Relaxed structures: amorphous Y60Ta33Ti7 oxide

A learned potential made each cell by melting and quenching, and DFT then relaxed it at 0 K.

A cell of the glass, with its volume free (O65Ta11Ti3Y21), relaxed in r2SCAN+rVV10:
100
Lattice="11.0681 0 0 0 11.0681 0 0 0 11.0681" pbc="T T T"
O 9.202 0.94 0.068
Y 4.038 8.3 0.068
O 1.607 4.503 0.303
O 5.403 10.038 0.261
Ti 5.173 0.675 0.689
Y 9.419 8.399 0.822
Y 0.2 0.328 0.883
O 7.862 3.692 0.89
Y 6.269 5.597 0.89
Ti 1.757 6.273 0.861
Ta 9.424 4.971 0.997
O 3.569 5.934 1.118
Y 3.439 3.561 1.188
O 10.73 6.419 1.179
Ta 7.922 1.806 1.408
O 5.931 2.19 1.728
O 1.613 1.883 1.929
O 7.539 8.077 1.913
O 7.499 0.077 2.129
O 4.349 8.284 2.169
O 10.233 9.842 2.235
O 1.819 10.488 2.234
O 10.016 1.648 2.346
O 4.539 0.135 2.466
O 8.11 5.586 2.635
O 1.794 7.196 2.569
O 10.203 4.203 2.689
O 5.174 4.598 2.674
Y 5.972 9.482 2.759
O 3.809 2.507 3.1
Ta 2.861 0.691 3.179
O 1.649 4.279 3.173
Ta 0.506 2.768 3.253
Y 3.949 6.516 3.297
O 7.668 2.415 3.402
Ta 5.694 2.919 3.593
Y 0.328 6.008 3.655
Ta 7.96 7.256 3.651
O 9.876 7.612 3.678
Y 9.111 0.036 3.75
Y 0.801 9.152 3.752
O 6.038 7.141 4.002
O 7.848 9.189 4.367
O 1.777 1.805 4.485
Y 8.619 4.161 4.549
O 2.911 10.46 4.642
O 10.422 2.654 4.881
O 6.458 4.043 5.035
O 5.506 9.773 4.951
O 10.774 10.512 5.023
O 5.161 1.787 5.086
O 1.006 7.448 5.256
O 3.952 5.941 5.42
O 8.114 6.331 5.379
O 10.392 5.251 5.462
O 8.086 0.408 5.707
Y 6.004 6.057 6.115
Y 3.25 2.71 6.229
Ta 7.204 9.701 6.175
Ta 4.11 10.27 6.185
O 1.713 4.322 6.298
Y 10.023 7.314 6.548
Ta 11 3.695 6.554
Y 6.868 1.958 6.72
O 8.729 3.417 6.832
Y 2.424 6.671 6.765
O 3.456 8.743 6.907
Y 10.242 0.221 6.982
O 6.481 8.111 7.048
O 8.923 9.279 6.98
O 3.303 0.71 7.065
O 5.887 10.835 7.161
O 5.145 3.177 7.419
O 0.472 2.099 7.458
O 0.715 7.587 8.057
O 10.784 4.677 8.154
O 8.875 6.638 8.235
O 0.784 10.419 8.209
O 8.399 0.862 8.349
O 6.438 5.222 8.388
O 3.705 5.855 8.402
O 3.014 3.155 8.805
Y 8.643 4.645 8.777
Ta 4.654 4.361 8.876
Y 7.212 7.659 9.118
Y 2.605 0.788 9.161
Ta 1.138 8.938 9.317
Y 0.882 3.478 9.611
O 2.831 9.726 9.77
Ti 8.064 0.157 9.947
O 8.172 9.4 10.158
O 0.936 1.463 10.258
O 5.694 7.113 10.538
O 10 3.999 10.59
O 1.91 7.457 10.602
O 5.054 4.138 10.712
O 10.991 9.418 10.657
O 6.787 1.243 10.759
O 3.753 1.449 11.04
O 8.32 6.168 10.985

A cell of the glass, with its volume free (O64Ta12Ti2Y20), relaxed in r2SCAN+rVV10:
98
Lattice="10.9748 0 0 0 10.9748 0 0 0 10.9748" pbc="T T T"
Ta 3.322 6.737 0.17
Y 2.848 0.33 0.33
O 10.236 8.083 0.448
O 4.441 8.234 0.389
O 10.818 3.459 0.616
O 0.761 10.719 0.624
Y 10.923 5.959 0.705
O 5.125 10.962 0.653
O 4.794 2.84 0.817
O 7.496 1.677 1.242
Y 10.034 1.039 1.273
O 8.798 6.004 1.443
O 1.871 7.265 1.408
Ta 8.64 8.019 1.548
Ta 1.522 3.423 1.57
O 3.278 5.032 1.55
O 6.012 5.26 1.99
O 9.175 9.924 2.046
Y 0.778 9.153 2.208
O 2.871 10.251 2.247
O 0.932 1.837 2.353
Ta 4.705 3.846 2.39
Y 4.972 9.462 2.437
O 0.76 4.946 2.629
O 7.086 7.977 2.88
O 3.009 3.009 3.025
Ta 7.236 1.461 3.107
O 4.485 7.483 3.154
O 9.829 7.733 3.151
O 6.89 10.619 3.229
O 5.75 2.588 3.351
Y 2.684 6.199 3.373
O 8.997 1.91 3.521
Y 2.502 0.896 3.746
Y 9.788 5.445 3.799
Ta 6.079 6.383 3.766
O 1.58 7.969 4.05
O 4.629 5.072 4.123
O 7.679 5.521 4.129
O 0.552 10.607 4.093
Y 8.739 9.514 4.24
O 4.429 10.665 4.373
O 6.947 1.382 5.217
O 1.387 1.688 5.396
O 10.405 3.983 5.482
O 2.147 5.672 5.49
O 10.42 6.611 5.472
O 5.892 7.021 5.639
Ta 5.602 0.174 5.726
O 6.901 9.572 5.688
Ta 1.144 7.452 5.799
O 9.383 10.969 5.779
Y 8.95 2.322 5.859
Ta 0.356 0.123 5.99
O 4.307 1.507 6.338
O 0.388 9.176 6.291
Y 1.466 3.632 6.365
O 7.919 4.178 6.538
O 2.751 7.9 6.829
Y 4.132 6.184 6.897
Ta 6.782 8.19 7.05
O 8.385 7.29 7.139
Y 9.583 5.433 7.191
O 1.999 10.856 7.181
O 10.597 1.475 7.378
O 5.143 10.414 7.489
O 5.19 4.216 7.731
O 7.668 1.963 7.773
O 0.461 7.039 7.761
Ta 3.551 0.771 7.971
O 2.683 4.983 8.045
Ta 6.949 3.71 8.127
O 0.253 4.212 8.115
O 2.393 2.297 8.247
O 5.409 7.622 8.217
Y 1.528 9.057 8.437
O 7.527 9.27 8.478
Y 8.859 0.246 8.567
O 10.415 9.636 8.847
O 7.86 5.211 8.931
Ti 1.219 5.75 8.906
Y 9.279 7.939 9.285
O 4.595 1.54 9.427
O 3.244 10.272 9.376
Y 0.399 2.507 9.467
O 10.355 6.005 9.65
O 2.355 7.32 9.63
Y 3.858 3.672 9.652
Y 5.582 9.487 9.751
O 7.017 0.284 9.922
O 6.539 3.292 10.047
O 9.757 1.34 10.158
O 4.721 5.637 10.377
O 1.786 5.046 10.592
Ti 6.135 1.489 10.842
Y 6.944 5.497 10.942
O 7.496 7.845 10.921
O 2.25 2.469 10.973

A cell of the glass, with its volume free (O63Ta11Ti2Y21), relaxed in r2SCAN+rVV10:
97
Lattice="10.8248 0 0 0 10.8248 0 0 0 10.8248" pbc="T T T"
Ti 3.804 7.056 0.11
Ta 4.423 1.207 0.447
O 8.22 3.339 0.434
O 10.41 2.492 0.48
O 7.424 8.919 0.611
O 1.189 0.413 0.663
Ta 9.258 9.473 0.652
Ta 9.777 4.385 1.005
O 5.335 7.17 1.074
O 3.046 2.302 1.256
O 1.087 4.147 1.329
O 3.503 5.239 1.325
O 4.136 10.407 1.442
O 8.226 5.596 1.571
O 2.732 7.592 1.825
O 8.682 0.075 1.866
O 5.624 1.846 1.942
O 10.549 8.976 1.901
Ta 1.68 5.876 2.005
Y 2.007 9.658 2.01
O 10.622 6.102 2.087
Y 6.529 10.344 2.12
Y 0.69 2.079 2.328
Y 7.202 3.517 2.384
O 9.655 3.502 2.773
O 5.513 4.588 3.132
Y 4.476 6.521 3.082
Y 3.979 2.916 3.31
O 1.101 0.153 3.421
O 7.88 8.733 3.367
Y 9.073 6.835 3.544
O 2.409 5.539 3.676
O 1.831 2.856 4.031
Y 9.758 10.128 3.978
O 3.419 1.008 4.393
O 10.349 1.724 4.448
O 7.407 2.573 4.393
O 8.246 4.954 4.367
O 5.773 10.489 4.369
O 10.59 8.092 4.45
O 3.098 9.044 4.504
O 5.779 6.867 4.685
Ta 9.363 3.387 4.844
Ta 1.47 1.143 5.176
O 4.299 3.713 5.327
Y 6.216 4.813 5.324
Y 6.826 8.678 5.27
Ta 4.146 10.349 5.449
O 10.692 4.487 5.646
Y 2.294 4.495 5.764
Y 1.357 8.295 5.826
O 8.331 10.364 5.771
O 8.308 7.21 5.915
O 0.254 10.499 5.851
O 2.732 6.586 6.096
Y 6.991 1.337 6.174
O 2.583 0.093 6.482
O 1.394 2.453 6.613
O 8.855 2.781 6.566
O 5.027 8.971 6.705
O 5.003 0.681 6.976
O 5.696 5.66 7.314
Y 4.055 7.156 7.615
Y 9.687 10.622 7.595
Ta 8.564 7.226 7.727
O 6.405 2.976 7.778
O 2.261 8.56 7.843
Y 10.433 3.918 7.873
O 10.163 8.272 7.892
Y 3.137 1.764 7.952
O 3.436 4.001 7.971
O 8.776 5.469 8.144
O 0.801 5.947 8.098
O 7.54 0.325 8.173
O 1.127 0.126 8.642
Ta 5.329 4.309 8.599
O 7.059 7.99 8.595
O 9.71 1.958 8.799
Y 5.759 10.039 8.757
Ti 2.309 9.596 9.248
O 1.44 2.682 9.345
O 3.672 0.23 9.582
Y 7.569 2.09 9.567
O 4.127 5.845 9.577
Ta 0.322 6.926 9.6
O 4.038 8.468 9.724
O 4.556 2.75 9.907
Ta 0.299 1.291 10.033
O 6.481 4.798 9.977
O 9.695 10.572 10.014
O 10.33 5.165 10.174
O 9.416 7.623 10.338
O 1.185 8.649 10.303
Y 2.73 4.082 10.437
O 6.208 0.573 10.583
O 1.779 6.262 10.693
Y 7.246 6.721 10.788

A cell of the glass, with its volume free (O65Ta11Ti3Y21), relaxed in r2SCAN+rVV10:
100
Lattice="11.1147 0 0 0 11.1147 0 0 0 11.1147" pbc="T T T"
O 2.683 4.525 0.123
O 9.725 6.847 0.209
O 6.241 3.652 0.268
O 5.712 0.862 0.421
Ta 9.905 4.659 0.572
O 1.246 9.516 0.742
Y 5.966 5.648 1.09
Y 0.626 7.443 1.135
O 10.547 0.6 1.152
O 0.027 3.206 1.153
Ta 7.057 2.155 1.261
O 6.177 8.436 1.466
O 8.564 3.585 1.686
Y 8.353 8.227 1.874
Y 4.018 0.971 2.005
Ta 0.447 10.524 2.126
O 10.735 5.595 2.175
O 2.195 6.556 2.207
O 8.028 0.976 2.445
Y 1.662 4.366 2.427
O 10.497 8.894 2.516
O 7.449 6.32 2.597
O 2.064 0.162 2.72
O 4.457 5.333 2.749
Y 9.881 2.147 2.827
O 5.742 2.256 2.751
O 3.855 8.318 2.786
O 2.977 2.678 2.988
Ti 5.533 8.915 3.121
O 5.153 10.691 3.368
O 7.569 9.384 3.591
Ta 3.432 6.672 3.726
O 10.785 0.175 3.863
O 0.292 3.311 3.939
Y 4.649 3.582 4.243
Y 6.969 0.405 4.343
O 1.873 5.502 4.385
O 9.123 7.251 4.425
O 5.63 7.425 4.393
Y 1.66 1.542 4.494
O 6.545 4.618 4.527
Ta 7.414 6.347 4.565
Y 10.765 5.582 4.702
Y 9.687 9.369 4.698
O 8.61 2.175 4.812
O 3.037 8.024 5.219
O 8.746 4.951 5.28
O 4.054 5.501 5.474
O 0.403 8.571 5.521
O 6.067 2.27 5.628
Ti 7.606 3.446 5.616
O 2.745 10.944 5.648
O 3.229 2.632 5.752
O 8.512 10.638 6.018
Ta 1.96 9.322 6.251
O 5.943 10.595 6.344
O 0.494 1.632 6.364
O 6.929 6.745 6.469
Y 2.356 4.474 6.649
Y 9.486 1.344 6.728
O 0.27 5.019 6.721
Y 4.518 7.256 6.674
Y 4.465 1.062 6.754
O 8.352 3.238 7.332
O 0.867 10.391 7.581
Ti 7.222 10.329 7.667
O 2.852 8.6 7.756
Ta 1.207 1.19 8.086
O 3.281 5.706 8.277
O 8.231 0.558 8.397
O 1.959 2.94 8.435
Y 10.147 4.443 8.38
Ta 7.076 6.519 8.416
O 7.954 8.747 8.379
O 3.084 0.439 8.486
O 6.359 4.859 8.503
O 9.099 6.482 8.508
O 5.529 7.642 8.532
O 5.243 1.928 8.72
O 10.524 2.021 8.68
O 5.917 10.534 9.054
Y 7.137 2.934 9.287
O 10.667 9.09 9.616
Y 1.864 9.565 9.63
Ta 9.175 8.03 9.816
O 0.883 0.56 9.925
Ta 4.504 0.634 9.965
Ta 3.044 5.985 10.116
Y 9.667 0.251 10.198
O 8.741 4.313 10.211
O 0.153 4.726 10.268
O 1.764 7.309 10.299
O 7.275 6.988 10.377
Y 5.78 8.769 10.427
Y 1.445 2.771 10.62
O 3.889 9.991 10.581
O 8.14 1.651 10.856
O 4.549 6.727 10.887
O 8.418 9.38 11.002
O 3.25 1.59 11.087

A cell of the glass, with its volume free (O64Ta12Ti2Y20), relaxed in r2SCAN+rVV10:
98
Lattice="10.8661 0 0 0 10.8661 0 0 0 10.8661" pbc="T T T"
O 0.298 1.093 0.119
O 0.059 4.29 0.13
O 10.447 9.503 0.083
O 5.617 10.623 0.064
O 3.939 8.292 0.323
O 6.665 4.369 0.389
O 9.742 6.967 0.577
Ta 9.525 0.438 0.712
Ti 0.459 7.938 0.671
O 7.144 7.407 0.952
Ti 5.742 6.12 1.263
O 1.903 6.81 1.43
O 8.996 2.129 1.531
O 4.077 5.287 1.473
Y 1.955 0.51 1.632
O 8.323 9.97 1.608
Ta 10.563 3.485 1.696
O 1.531 9.203 1.821
Y 6.13 9.434 1.816
O 3.796 1.774 1.898
O 8.861 4.593 1.852
O 1.32 2.591 2.045
Ta 3.119 8.186 2.187
O 10.508 0.091 2.511
Y 7.15 3.297 2.495
O 5.064 7.571 2.471
O 3.928 9.987 2.48
Y 8.619 6.605 2.704
Y 3.102 3.721 2.759
O 6.525 5.454 2.865
O 0.346 4.74 3.032
O 10.192 8.167 3.028
O 6.145 0.242 3.231
Ta 9.266 9.842 3.403
Ta 4.382 0.899 3.583
O 7.608 8.68 3.75
O 4.911 2.772 3.927
O 2.437 0.639 3.968
O 2.92 7.638 3.987
O 8.429 0.429 4.445
O 10.283 2.463 4.535
Y 5.206 6.771 4.519
O 7.585 3.012 4.587
O 1.977 3.493 4.643
O 9.427 5.626 4.626
Y 0.812 7.759 4.704
Ta 10.8 4.315 4.905
O 3.998 5.11 5.186
O 10.315 9.717 5.165
Y 6.557 9.984 5.304
O 4.668 0.227 5.406
Y 1.221 1.467 5.548
O 1.133 5.771 5.647
Ta 8.587 1.859 5.812
O 6.597 5.761 5.834
Y 5.801 3.66 5.925
O 5.17 8.366 5.985
Ta 2.647 4.52 6.372
O 10.106 7.401 6.414
O 9.292 3.764 6.476
O 1.676 8.51 6.517
O 0.903 3.516 6.663
O 7.709 8.187 6.672
Ta 9.308 9.149 6.743
Y 3.473 9.653 6.707
Y 8.537 5.884 6.771
O 8.074 10.714 6.841
O 7.056 2.089 6.928
O 3.72 3.063 6.965
O 10.122 1.457 7.121
O 2.04 0.454 7.348
O 2.629 5.639 7.922
Y 0.873 7.01 7.862
Y 5.903 7.24 8.023
O 6.044 4.698 8.053
Ta 10.419 3.238 8.217
O 4.65 0.038 8.287
O 10.375 5.19 8.407
O 10.112 9.182 8.411
O 3.913 8.29 8.526
Y 6.81 0.621 8.748
Y 3.321 1.869 8.815
O 8.043 6.667 8.946
Y 0.627 0.058 9.029
O 1.045 2.362 8.975
O 6.421 9.057 9.169
O 8.912 3.099 9.319
O 5.567 2.271 9.475
Ta 5.469 4.135 9.723
Ta 4.382 9.673 9.842
O 3.592 3.965 9.868
O 1.242 7.554 9.932
O 8.57 0.152 9.974
O 5.216 6.163 10.119
O 2.734 10.773 10.143
Y 8.401 8.503 10.188
Y 8.885 5.119 10.338
Y 3.008 6.146 10.359

A cell of the glass, with its volume free (O65Ta11Ti3Y21), relaxed in r2SCAN+rVV10:
100
Lattice="10.989 0 0 0 10.989 0 0 0 10.989" pbc="T T T"
Ta 7.89 7.692 0.049
O 1.489 0.294 0.096
O 1.917 5.209 0.128
O 3.507 2.892 0.168
O 5.64 0.223 0.515
Y 10.316 10.669 0.602
O 3.863 7.858 0.892
O 10.494 2.156 1.202
O 7.388 6.305 1.175
O 10.887 6.162 1.491
Y 6.339 1.887 1.643
O 8.843 8.534 1.685
Y 4.719 9.773 1.737
O 8.216 3.135 1.826
Ta 3.677 3.65 1.913
O 8.501 0.438 2.005
O 5.593 4.023 1.959
Y 5.314 6.424 2.008
O 0.418 9.077 1.954
O 1.863 3.171 2.536
O 2.724 10.55 2.484
O 3.353 5.374 2.619
Ta 10.264 7.499 2.584
Ta 9.55 1.868 2.841
O 6.08 8.451 2.786
O 4.191 2.14 3.022
O 6.001 0.297 3.297
Ta 1.91 9.04 3.264
O 10.959 0.804 3.415
Y 7.722 9.748 3.444
Y 7.694 4.61 3.463
O 3.524 8.183 3.517
O 9.193 6.25 3.573
O 0.864 7.271 3.787
Y 2.032 1.33 3.957
O 5.973 5.905 4.095
Y 1.755 5.035 4.249
O 9.264 3.066 4.27
O 9.689 8.773 4.31
O 6.518 2.98 4.609
Ta 5.254 1.422 4.703
O 1.388 9.978 4.792
Y 5.117 7.806 5.009
O 3.719 0.342 5.099
O 8.329 0.383 5.119
O 3.371 5.936 5.438
O 6.724 9.207 5.385
O 1.737 3.037 5.515
Y 9.759 6.763 5.626
O 4.204 2.806 5.731
Ti 10.741 9.618 5.657
Y 5.205 4.719 5.839
O 8.138 4.966 5.963
O 0.524 5.542 6.061
O 6.039 0.8 6.294
Y 8.132 2.512 6.31
O 10.566 0.115 6.566
O 0.428 8.243 6.643
Ta 7.641 10.395 6.635
O 3.929 8.534 6.763
O 6.086 6.595 6.949
O 8.994 9.06 6.929
O 10.18 2.505 7.147
Y 2.279 6.89 7.071
Ta 2.81 2.751 7.152
O 1.977 0.858 7.308
Y 4.049 10.718 7.262
O 6.263 4.027 7.712
O 9.315 6.443 7.706
O 3.343 4.41 7.838
Ta 7.579 5.526 7.806
O 8.086 0.777 7.934
Y 10.739 4.502 7.906
O 6.209 9.906 8.037
Ta 0.168 1.144 8.062
O 4.169 1.856 8.254
O 1.275 2.816 8.628
Y 5.4 7.976 8.612
O 8.598 4.098 8.658
Y 10.235 8.328 8.664
O 0.757 6.336 8.842
O 3.505 6.974 8.903
O 0.524 10.165 8.914
O 7.209 6.713 9.348
O 3.58 9.861 9.31
Y 5.017 3.447 9.487
O 10.249 1.371 9.802
Y 6.991 10.914 9.836
Ti 1.968 9.838 10.047
O 8.851 9.586 10.215
O 10.656 4.285 10.291
O 6.8 2.303 10.4
O 9.636 7.056 10.387
Y 8.859 3.029 10.598
Ti 0.202 5.966 10.61
O 1.522 8.102 10.56
Ta 3.105 6.627 10.677
O 6.332 8.731 10.694
O 4.607 5.477 10.851
Y 1.271 2.638 10.958
